Relaxed structures from a DFT study of gaseous NiCl2(NMe3); name: dichloro(trimethylamine)nickel

They can include metastable forms and fragments. An ion may have rearranged or come apart. Learned potentials proposed many of the starting structures.

The neutral form of NiCl2(NMe3) (3 C, 2 Cl, 9 H, 1 N and 1 Ni atoms, triplet), relaxed in ωB97X-D3(BJ):
16
pbc="F F F"
Ni -1.961 0.414 -0.217
Cl -2.909 -1.508 -0.189
Cl -1.986 2.376 -1.079
C 0.743 1.212 0.542
N 0.02 0.012 0.077
C 0.205 -1.09 1.041
C 0.509 -0.392 -1.256
H 0.601 2.027 -0.178
H 0.34 1.529 1.514
H 1.819 0.989 0.654
H -0.204 -0.796 2.018
H -0.334 -1.978 0.691
H 1.279 -1.32 1.155
H -0.053 -1.273 -1.594
H 0.347 0.433 -1.964
H 1.586 -0.635 -1.216

The cation of NiCl2(NMe3) (3 C, 2 Cl, 9 H, 1 N and 1 Ni atoms, charge +1, quartet), relaxed in ωB97X-D3(BJ):
16
pbc="F F F"
Ni -1.826 0.271 3.953
Cl -2.717 0.307 5.789
Cl -0.919 0.214 2.045
C -0.644 0.735 -1.471
N 0.431 -0.063 -0.932
C 1.619 0.578 -0.418
C 0.293 -1.498 -0.848
H -1.023 1.392 -0.668
H -0.246 1.372 -2.28
H -1.449 0.092 -1.844
H 1.7 0.345 0.658
H 2.501 0.158 -0.931
H 1.564 1.662 -0.568
H 1.212 -1.948 -0.455
H -0.556 -1.723 -0.179
H 0.059 -1.895 -1.85

The anion of NiCl2(NMe3) (3 C, 2 Cl, 9 H, 1 N and 1 Ni atoms, charge -1, doublet), relaxed in ωB97X-D3(BJ):
16
pbc="F F F"
Ni -1.342 -1.52 -0.433
Cl -3.297 -0.54 -0.886
Cl 0.046 -3.279 -0.167
C -0.638 1.361 -0.095
N 0.02 0.061 0.008
C 1.118 -0.045 -0.953
C 0.508 -0.169 1.367
H 0.068 2.189 0.134
H -1.49 1.396 0.596
H -1.042 1.487 -1.108
H 1.901 0.72 -0.758
H 1.551 -1.053 -0.889
H 0.724 0.097 -1.97
H 0.944 -1.176 1.424
H 1.266 0.591 1.66
H -0.337 -0.119 2.069

The neutral form of NiCl(NMe3) (3 C, 1 Cl, 9 H, 1 N and 1 Ni atoms, doublet), relaxed in ωB97X-D3(BJ):
15
pbc="F F F"
Ni -1.639 1.194 -0.271
Cl -3.124 2.67 -0.51
C 1.181 0.834 0.07
N -0.049 0.023 -0.006
C 0.035 -0.904 -1.152
C -0.222 -0.739 1.245
H 2.067 0.187 0.21
H 1.107 1.534 0.913
H 1.298 1.412 -0.857
H 0.895 -1.59 -1.041
H -0.888 -1.497 -1.217
H 0.15 -0.329 -2.081
H 0.633 -1.421 1.412
H -1.146 -1.332 1.193
H -0.298 -0.043 2.091

The cation of NiCl(NMe3) (3 C, 1 Cl, 9 H, 1 N and 1 Ni atoms, charge +1, triplet), relaxed in ωB97X-D3(BJ):
15
pbc="F F F"
Ni -1.942 -0.375 0.39
Cl -3.859 -0.596 -0.306
C 0.069 1.318 -0.56
N -0.06 -0.02 0.078
C 0.475 -1.077 -0.823
C 0.655 -0.043 1.385
H -0.347 2.088 0.105
H -0.473 1.324 -1.516
H 1.131 1.544 -0.746
H 1.545 -0.9 -1.014
H 0.356 -2.063 -0.35
H -0.07 -1.057 -1.777
H 0.247 0.733 2.049
H 0.546 -1.031 1.855
H 1.728 0.156 1.228
